Relaxed structures: amorphous Mo73Si27

A learned potential made each cell by melting and quenching, and DFT then relaxed it at 0 K.

A cell of the glass, with its volume free (Mo73Si27), relaxed in r2SCAN:
100
Lattice="11.4622 0 0 0 11.4622 0 0 0 11.4622" pbc="T T T"
Mo 0.771 3.109 0.037
Si 7.625 7.477 0.015
Mo 10.143 8.309 0.074
Mo 8.184 10.06 0.198
Si 3.221 2.346 0.296
Si 6.223 0.006 0.417
Si 9.726 3.012 0.536
Mo 9.349 5.608 0.592
Mo 5.442 8.829 0.611
Si 1.335 0.758 0.75
Si 10.446 11.124 0.88
Mo 3.722 11.222 1.1
Si 7.414 3.71 1.165
Si 1.114 7.089 1.193
Mo 5.408 1.93 1.71
Mo 8.304 1.25 1.768
Mo 6.568 5.889 1.762
Si 2.582 8.963 1.786
Mo 3.656 6.74 2.023
Mo 0.971 4.722 2.139
Mo 4.14 4.22 2.218
Mo 11.228 9.056 2.209
Mo 11.066 1.79 2.301
Mo 8.31 8.179 2.319
Si 10.494 6.613 2.641
Mo 2.446 2.188 2.709
Mo 6.428 10.415 2.693
Mo 9.47 4.184 2.783
Si 5.912 7.811 3.027
Mo 1.603 10.948 3.027
Mo 9.221 10.674 3.328
Si 4.211 0.342 3.47
Mo 6.929 3.65 3.582
Mo 4.063 9.188 3.736
Mo 1.396 7.523 3.771
Si 6.819 1.13 3.855
Mo 2.502 4.685 4.305
Mo 4.924 5.798 4.328
Mo 9.279 1.718 4.444
Mo 0.242 3.263 4.518
Mo 7.745 6.302 4.504
Mo 4.747 2.714 4.574
Mo 9.765 8.101 4.597
Si 0.092 9.751 4.572
Mo 7.086 8.978 4.91
Mo 10.694 5.707 4.987
Mo 0.134 0.745 5.13
Mo 2.657 1.278 5.235
Si 8.825 4.074 5.237
Mo 2.372 10.032 5.604
Mo 5.468 11.373 5.607
Si 8.205 11.105 5.759
Si 6.257 4.417 5.963
Mo 7.299 2.123 6.195
Si 4.739 8.99 6.182
Mo 3.172 7.088 6.295
Mo 0.618 7.849 6.334
Si 1.286 5.136 6.439
Mo 3.759 4.54 6.78
Mo 5.981 6.792 6.806
Mo 10.798 9.999 6.933
Mo 10.499 3.218 6.954
Mo 8.958 7.686 7.047
Mo 1.815 2.641 7.086
Mo 4.531 1.882 7.295
Si 1.349 0.157 7.388
Mo 6.836 9.554 7.441
Mo 9.738 0.778 7.49
Mo 8.296 5.128 7.473
Mo 10.864 5.883 7.836
Mo 4.272 10.894 7.974
Mo 7.026 0.608 8.295
Mo 2 9.439 8.409
Si 8.393 2.743 8.476
Mo 5.98 3.607 8.477
Mo 2.004 6.716 8.608
Mo 4.556 8.381 8.818
Mo 1.265 4.232 8.97
Mo 4.358 5.711 8.981
Mo 11.241 8.304 9.016
Si 11.434 2.023 9.062
Mo 6.933 7.414 9.067
Mo 8.855 9.845 9.131
Si 3.513 3.21 9.293
Si 9.29 6.69 9.595
Mo 11.233 10.979 9.581
Mo 2.186 0.877 9.704
Mo 9.987 4.062 9.776
Si 6.257 10.116 9.829
Mo 4.91 1.194 10.084
Mo 9.325 1.008 10.321
Mo 7.36 5.086 10.306
Si 3.641 10.195 10.35
Mo 0.192 6.053 10.615
Mo 7.185 2.206 10.715
Mo 2.856 7.781 10.912
Mo 5.138 3.893 11.202
Si 5.127 6.482 11.202
Mo 2.725 5.057 11.262
Mo 1.216 9.85 11.401

A cell of the glass, with its volume free (Mo73Si27), relaxed in r2SCAN:
100
Lattice="11.4495 0 0 0 11.4495 0 0 0 11.4495" pbc="T T T"
Mo 8.359 7.562 0.059
Mo 3.066 3.802 0.177
Mo 6.946 1.641 0.253
Mo 2.805 8.755 0.291
Si 10.006 9.676 0.265
Mo 9.827 2.719 0.393
Si 9.79 5.53 0.456
Si 6.174 6.415 0.501
Si 2.354 11.342 0.924
Mo 11.258 0.353 0.99
Mo 4.214 1.599 1.098
Mo 3.788 6.197 1.11
Mo 5.668 3.954 1.184
Mo 1.244 6.486 1.327
Mo 1.275 2.512 1.534
Mo 8.633 0.257 1.633
Mo 5.589 8.605 1.631
Si 6.029 11.154 1.676
Mo 0.87 9.339 1.876
Si 8.099 9.13 2
Mo 10.168 7.596 2.115
Mo 8.215 3.152 2.294
Mo 7.956 5.783 2.334
Mo 10.947 4.555 2.498
Si 3.167 8.018 2.795
Mo 3.827 10.54 2.847
Si 10.5 1.887 2.856
Mo 3.859 3.865 3.199
Mo 5.421 6.33 3.157
Mo 10.08 10.217 3.228
Mo 5.943 1.593 3.314
Mo 0.984 0.104 3.363
Si 3.162 1.55 3.415
Si 1.822 5.144 3.397
Si 6.315 4.085 3.619
Mo 6.908 10.395 3.868
Si 8.439 1.129 3.993
Mo 0.698 7.479 3.987
Mo 0.98 2.858 4.211
Si 9.863 6.127 4.151
Mo 7.829 7.903 4.211
Mo 5.162 8.44 4.622
Mo 9.794 3.554 4.773
Mo 2.453 9.382 4.834
Mo 3.184 6.58 5.076
Mo 7.632 5.611 5.35
Mo 10.498 0.948 5.398
Si 4.66 10.834 5.393
Mo 7.43 3.016 5.511
Si 8.934 9.767 5.514
Mo 2.169 0.672 5.553
Mo 4.662 2.06 5.605
Mo 0.527 5.428 5.644
Mo 5.113 4.922 5.684
Mo 11.43 10.011 5.864
Mo 7.099 0.472 6.028
Mo 2.667 3.807 6.021
Mo 10.25 7.506 6.227
Si 1.39 7.864 6.626
Mo 6.671 9.483 6.666
Mo 0.237 3.075 6.84
Si 9.631 4.904 7.002
Mo 8.001 7.331 7.245
Mo 3.956 8.757 7.202
Mo 9.017 2.126 7.435
Mo 5.55 6.685 7.444
Si 2.699 1.751 7.642
Si 6.27 2.207 7.634
Mo 1.906 10.483 7.615
Si 9.312 11.039 7.578
Mo 3.035 6.079 7.722
Mo 4.645 0.115 7.869
Si 4.492 3.901 7.881
Mo 7.256 4.496 8.115
Mo 0.142 0.806 8.173
Mo 0.411 5.947 8.355
Mo 10.884 8.997 8.375
Mo 7.133 0.202 8.935
Si 5.849 9.459 8.986
Mo 2.117 3.659 9.115
Mo 1.878 8.168 9.129
Mo 10.304 3.573 9.208
Mo 8.474 9.049 9.192
Mo 9.537 6.27 9.288
Si 3.364 10.027 9.504
Si 6.983 6.672 9.567
Si 8.034 2.49 9.674
Mo 5.243 2.438 9.905
Mo 4.868 5.154 10.022
Mo 9.599 0.447 10.128
Mo 2.776 1.098 10.064
Mo 4.523 7.715 10.103
Si 2.397 6.055 10.349
Mo 0.795 10.43 10.418
Si 0.437 1.957 10.473
Mo 7.63 4.551 10.948
Mo 11.374 7.597 10.894
Mo 4.984 10.956 10.929
Mo 0.386 4.596 11.006
Mo 7.442 10.142 11.225

A cell of the glass, with its volume free (Mo73Si27), relaxed in r2SCAN:
100
Lattice="11.4619 0 0 0 11.4619 0 0 0 11.4619" pbc="T T T"
Si 9.366 2.687 0.074
Mo 7.289 10.577 0.12
Mo 11.349 1.088 0.182
Mo 8.17 7.61 0.222
Mo 10.288 9.604 0.241
Mo 4.355 0.089 0.98
Mo 5.129 3.41 1.148
Mo 2.284 1.977 1.266
Mo 6.605 5.483 1.328
Mo 1.712 10.707 1.304
Mo 3.832 6.367 1.385
Mo 9.691 5.253 1.528
Mo 5.98 8.56 1.48
Mo 1.257 8.19 1.588
Mo 9.031 0.577 1.683
Si 6.525 1.246 1.72
Mo 7.978 3.215 2.071
Mo 0.954 5.7 2.099
Si 8.429 9.444 2.088
Si 3.607 9.257 2.308
Mo 10.948 3.096 2.385
Si 3.099 4.207 2.471
Si 10.987 10.118 2.478
Mo 6.075 10.753 3.001
Mo 10.271 7.843 3.068
Mo 8.098 6.266 3.224
Mo 0.322 0.72 3.34
Si 5.552 6.843 3.323
Mo 4.754 2.283 3.416
Mo 3.196 0.05 3.514
Si 2.101 2.433 3.744
Si 6.399 4.323 3.68
Si 2.652 7.135 3.686
Si 9.577 1.76 3.984
Si 10.601 5.449 3.978
Mo 1.526 9.423 4.21
Mo 9.114 10.722 4.203
Mo 7.174 1.486 4.261
Mo 7.558 8.453 4.286
Mo 1.504 4.834 4.428
Mo 4.83 9.078 4.484
Mo 8.744 4.012 4.692
Mo 4.209 5.136 4.669
Mo 0.033 2.822 5.292
Mo 0.551 7.17 5.378
Si 6.863 10.532 5.399
Mo 4.816 0.655 5.554
Si 10.293 9.024 5.605
Si 10.856 0.219 5.747
Mo 1.754 0.79 5.728
Mo 6.493 6.325 5.684
Mo 9.213 6.708 5.798
Mo 3.375 2.913 5.997
Mo 6.183 3.288 5.951
Si 3.15 10.267 6.078
Mo 3.324 7.734 6.206
Si 7.062 1.077 6.798
Mo 10.902 4.954 6.779
Mo 2.454 5.29 6.812
Mo 9.258 2.244 6.855
Si 8.128 4.739 6.995
Mo 7.721 8.806 7.039
Mo 0.952 9.78 7.176
Mo 5.321 10.41 7.435
Mo 5.138 5.023 7.52
Mo 9.48 10.615 7.512
Si 1.153 3.111 7.553
Si 5.422 7.721 7.589
Si 1.516 7.38 7.848
Mo 10.495 7.766 7.995
Mo 2.877 0.79 8.079
Mo 0.069 0.917 8.205
Mo 5.21 1.97 8.261
Mo 3.335 9.234 8.568
Mo 7.515 3.096 8.715
Mo 7.455 6.5 8.729
Mo 3.25 3.617 8.79
Mo 7.305 11.333 8.876
Mo 10.453 3.061 9.149
Mo 0.91 5.351 9.156
Si 9.827 5.637 9.176
Mo 3.708 6.569 9.284
Si 11.137 10.316 9.443
Mo 8.864 9.021 9.618
Mo 6.149 8.855 9.733
Mo 4.825 11.173 9.955
Mo 9.324 0.512 10.135
Si 1.468 2.335 10.061
Mo 1.222 8.548 10.067
Mo 5.467 4.34 10.163
Mo 2.066 11.201 10.285
Si 4.071 2.029 10.66
Mo 8.207 4.783 10.826
Mo 6.862 1.899 10.887
Si 5.686 6.791 10.939
Si 1.847 6.508 11.244
Mo 2.788 4.253 11.34
Mo 10.714 6.953 11.251
Mo 3.658 8.716 11.289
Mo 0.087 4.131 11.456

A cell of the glass, with its volume free (Mo73Si27), relaxed in r2SCAN:
100
Lattice="11.4813 0 0 0 11.4813 0 0 0 11.4813" pbc="T T T"
Mo 7.226 1.011 0.053
Mo 7.866 7.805 0.084
Mo 1.809 10.456 0.326
Mo 9.471 2.995 0.407
Mo 9.213 5.601 0.401
Si 3.726 8.868 0.532
Si 3.071 1.291 0.706
Mo 6.109 5.794 0.757
Si 9.605 0.578 1.117
Mo 5.209 2.67 1.056
Mo 0.573 1.228 1.383
Mo 0.179 3.874 1.388
Si 3.807 4.818 1.373
Si 9.745 8.342 1.407
Si 7.571 4.09 1.705
Mo 1.605 5.923 1.713
Mo 5.851 8.9 1.779
Mo 11.272 10.158 2.039
Mo 1.964 8.542 2.144
Mo 8.219 10.136 2.117
Mo 3.302 11.013 2.535
Mo 2.476 2.973 2.577
Mo 7.943 1.869 2.688
Mo 4.346 6.926 2.689
Mo 8.105 6.882 2.712
Mo 5.836 0.006 2.781
Mo 9.759 4.431 3.038
Mo 11.178 7.273 2.986
Mo 5.505 4.143 3.215
Mo 10.292 0.286 3.73
Si 0.006 2.615 3.676
Si 1.535 0.754 3.794
Mo 4.349 1.818 3.935
Si 3.296 4.899 4.142
Mo 0.743 5.017 4.066
Mo 9.454 8.925 4.226
Si 6.231 6.324 4.277
Mo 2.216 7.221 4.313
Mo 6.687 8.885 4.331
Mo 4.073 9.321 4.274
Si 7.879 11.31 4.367
Mo 0.995 9.73 4.521
Mo 7.843 4.559 4.792
Si 9.692 6.345 4.798
Mo 9.276 2.328 4.954
Mo 6.65 2.087 5.139
Mo 2.162 2.896 5.486
Mo 3.025 11.242 5.622
Si 4.338 6.871 5.664
Mo 5.862 11.187 5.881
Mo 0.203 1.157 5.958
Mo 4.971 4.246 6
Mo 10.806 4.279 6.022
Mo 0.129 7.63 6.041
Si 10.608 10.35 6.059
Si 4.358 1.792 6.414
Mo 2.224 5.504 6.573
Si 7.82 9.185 6.571
Mo 8.662 0.486 6.738
Mo 2.714 8.47 6.68
Mo 6.618 6.504 6.806
Mo 5.248 8.949 7.057
Mo 7.945 3.782 7.293
Mo 9.125 6.553 7.275
Si 2.097 1.195 7.503
Si 10.052 2.439 7.469
Mo 1.206 10.231 7.526
Si 11.454 5.636 7.936
Mo 6.33 1.873 8.025
Mo 9.961 9.191 8.149
Mo 4.227 0.128 8.321
Mo 0.859 3.243 8.281
Mo 3.506 3.247 8.274
Si 5.805 4.434 8.299
Mo 4.199 6.477 8.3
Mo 11.032 0.415 8.611
Mo 7.239 11.006 8.617
Mo 1.117 7.562 8.773
Mo 7.513 8.397 9.012
Si 2.215 5.213 9.148
Mo 9.623 4.358 9.228
Si 5.303 9.727 9.348
Mo 8.879 1.563 9.508
Mo 2.92 9.18 9.54
Mo 7.345 5.901 9.559
Si 9.848 7.045 9.74
Si 0.356 9.84 9.884
Mo 1.944 0.797 9.952
Si 4.783 1.944 10.155
Mo 4.614 4.709 10.428
Si 11.396 2.352 10.46
Mo 7.133 3.47 10.501
Mo 0.191 5.211 10.6
Mo 5.352 7.666 10.604
Mo 9.372 10.122 10.732
Mo 2.312 3.438 11.119
Mo 2.826 6.678 11.061
Si 6.943 10.051 11.206
Mo 4.705 11.088 11.377
Mo 0.215 7.892 11.476

A cell of the glass, with its volume free (Mo73Si27), relaxed in r2SCAN:
100
Lattice="11.4528 0 0 0 11.4528 0 0 0 11.4528" pbc="T T T"
Mo 8.331 2.535 0.265
Mo 1.877 9.315 0.314
Mo 0.634 6.298 0.611
Si 6.529 0.754 0.72
Mo 10.834 1.934 0.678
Mo 4.315 10.783 0.716
Mo 9.532 6.615 1.017
Mo 1.966 0.871 1.118
Mo 5.673 3.939 1.145
Si 7.122 7.615 1.231
Si 11.217 10.781 1.43
Mo 4.485 8.224 1.544
Si 3.453 2.868 1.56
Si 7.949 4.75 1.709
Mo 3.089 5.311 1.792
Mo 8.679 9.438 2.004
Si 9.097 0.589 2.264
Si 1.033 3.461 2.273
Si 2.145 7.648 2.343
Si 6.21 10.027 2.257
Si 5.462 5.962 2.55
Mo 11.226 8.352 2.467
Mo 7.247 2.333 2.632
Mo 4.915 0.906 2.665
Mo 9.982 3.747 2.655
Mo 2.074 10.33 2.753
Mo 11.445 1.186 3.148
Mo 0.348 5.739 3.286
Mo 8.75 6.72 3.394
Mo 2.518 1.695 3.734
Mo 4.69 3.441 3.755
Mo 6.383 8.008 3.812
Mo 7.249 4.587 4.044
Mo 10.489 10.325 4.032
Si 2.462 4.421 4.144
Mo 4.348 9.88 4.113
Mo 3.636 6.757 4.181
Mo 7.331 11.197 4.167
Mo 8.983 1.962 4.609
Mo 1.46 8.472 4.725
Mo 0.253 3.178 4.902
Si 8.531 8.934 4.873
Si 9.655 4.82 4.975
Si 6.481 2.262 5.055
Mo 10.505 7.373 5.251
Mo 1.99 11.201 5.342
Si 11.137 0.76 5.547
Mo 4.827 0.57 5.641
Mo 1.165 5.603 5.843
Mo 5.229 4.513 6.048
Mo 7.654 6.598 6.03
Mo 2.836 2.796 6.099
Mo 5.143 7.089 6.283
Mo 6.624 9.66 6.386
Si 0.027 9.781 6.447
Si 2.683 7.38 6.551
Mo 4.015 9.512 6.649
Mo 9.226 10.952 6.603
Mo 7.715 3.888 6.662
Mo 9.968 2.431 6.991
Mo 7.294 1.092 7.128
Mo 10.303 5.284 7.308
Si 0.793 3.585 7.36
Si 3.159 0.603 7.463
Mo 3.182 4.961 7.536
Mo 9.047 8.203 7.502
Mo 0.363 7.489 7.569
Mo 0.586 0.676 7.84
Mo 5.107 2.483 8.064
Mo 2.012 9.64 8.267
Mo 5.773 5.304 8.502
Si 8.15 6.028 8.464
Mo 6.237 8.018 8.649
Mo 5.175 10.902 8.569
Si 7.79 10.233 8.752
Mo 3.456 7.162 8.87
Mo 10.493 9.773 8.905
Si 9.475 0.846 8.996
Mo 2.389 2.547 8.992
Mo 8.397 3.421 9.082
Mo 11.088 2.898 9.437
Mo 1.255 5.261 9.402
Mo 6.946 1.027 9.759
Mo 10.269 6.537 9.756
Mo 2.881 0.012 9.915
Si 1.037 7.818 9.914
Si 6.176 3.433 10.223
Si 4.175 9.085 10.24
Mo 3.868 4.486 10.287
Mo 8.405 8.194 10.341
Mo 0.294 0.059 10.404
Mo 7.672 5.409 10.849
Mo 4.385 1.791 10.984
Mo 5.34 6.66 11.112
Mo 6.496 9.708 11.123
Si 2.853 6.758 11.246
Mo 8.988 11.063 11.21
Mo 1.594 3.371 11.269
Si 10.219 4.384 11.313
Mo 10.697 8.856 11.351

A cell of the glass, with its volume free (Mo73Si27), relaxed in r2SCAN:
100
Lattice="11.4588 0 0 0 11.4588 0 0 0 11.4588" pbc="T T T"
Mo 0.806 10.167 0.047
Mo 0.615 1.469 0.33
Si 2.776 2.588 0.703
Mo 9.619 11.365 0.676
Mo 1.938 5.35 0.857
Mo 4.959 8.75 0.894
Mo 7.892 8.896 0.942
Mo 3.188 11.179 0.947
Mo 8.47 4.332 0.952
Mo 6.365 11.079 1.071
Si 6.083 4.159 1.34
Si 4.257 6.298 1.278
Si 10.197 2.505 1.365
Mo 9.423 6.903 1.373
Mo 7.708 1.823 1.519
Mo 2.513 8.25 1.631
Mo 4.966 1.795 1.736
Mo 10.75 9.167 2.048
Mo 10.885 4.96 2.313
Si 0.52 7.087 2.444
Mo 3.787 4.018 2.564
Mo 1.004 3.188 2.677
Mo 6.56 6.534 2.653
Mo 11.196 0.54 2.816
Si 1.566 10.306 2.834
Si 6.43 9.319 3.023
Mo 2.478 1.255 3.082
Mo 8.639 11.008 3.051
Mo 4.163 10.35 3.304
Si 6.42 0.532 3.534
Si 8.674 5.292 3.467
Mo 9.459 2.76 3.638
Mo 4.245 7.411 3.582
Mo 6.798 3.529 3.695
Mo 8.528 8.224 3.664
Mo 2.121 5.697 3.754
Mo 4.663 1.979 4.41
Si 4.909 4.986 4.539
Mo 10.483 6.829 4.548
Mo 1.619 8.359 4.456
Mo 10.926 9.985 4.542
Si 0.11 4.415 4.818
Si 9.741 0.742 5.134
Mo 0.456 1.899 5.259
Mo 2.596 3.41 5.252
Mo 6.062 8.219 5.303
Mo 7.309 5.983 5.425
Mo 2.19 11.272 5.356
Mo 7.499 1.711 5.636
Si 3.742 9.132 5.582
Mo 7.988 10.384 5.606
Mo 5.355 11.054 5.685
Mo 9.268 4.044 5.891
Mo 3.726 6.379 6.188
Si 8.478 8.049 6.2
Mo 1.139 6.244 6.545
Si 11.045 8.335 6.47
Mo 5.434 3.572 6.571
Si 3.898 1.453 6.694
Mo 11.05 10.792 6.955
Mo 2.07 8.631 7.267
Mo 0.457 3.97 7.385
Mo 9.763 6.338 7.407
Mo 10.166 1.996 7.482
Si 6.585 9.536 7.505
Si 3.073 4.226 7.574
Si 7.509 4.93 7.58
Mo 1.607 1.395 7.678
Si 8.619 0.16 7.753
Mo 4.6 7.988 7.886
Mo 3.819 10.664 8.032
Mo 6.076 0.564 8.116
Mo 7.571 2.58 8.306
Mo 9.022 9.165 8.392
Mo 7.061 7.195 8.617
Mo 5.24 5.147 8.743
Si 1.38 10.472 8.752
Mo 4.346 2.299 9
Mo 9.626 4.231 8.964
Mo 2.561 6.385 9.024
Mo 0.087 8.325 8.974
Si 0.135 5.804 9.236
Si 0.101 2.372 9.525
Mo 10.649 11.375 9.56
Mo 2.156 3.667 9.896
Mo 6.128 9.323 9.958
Mo 2.389 0.718 10.129
Si 7.377 4.571 10.082
Mo 9.237 6.658 10.195
Mo 2.987 9.078 10.231
Mo 7.77 11.345 10.169
Si 4.598 7.137 10.311
Si 4.852 0.051 10.441
Mo 9.242 2.168 10.515
Mo 6.371 2.265 10.837
Si 9.956 9.089 10.904
Mo 4.34 4.387 11.084
Mo 11.124 4.358 11.269
Mo 0.483 7.282 11.373
Mo 6.702 6.535 11.45
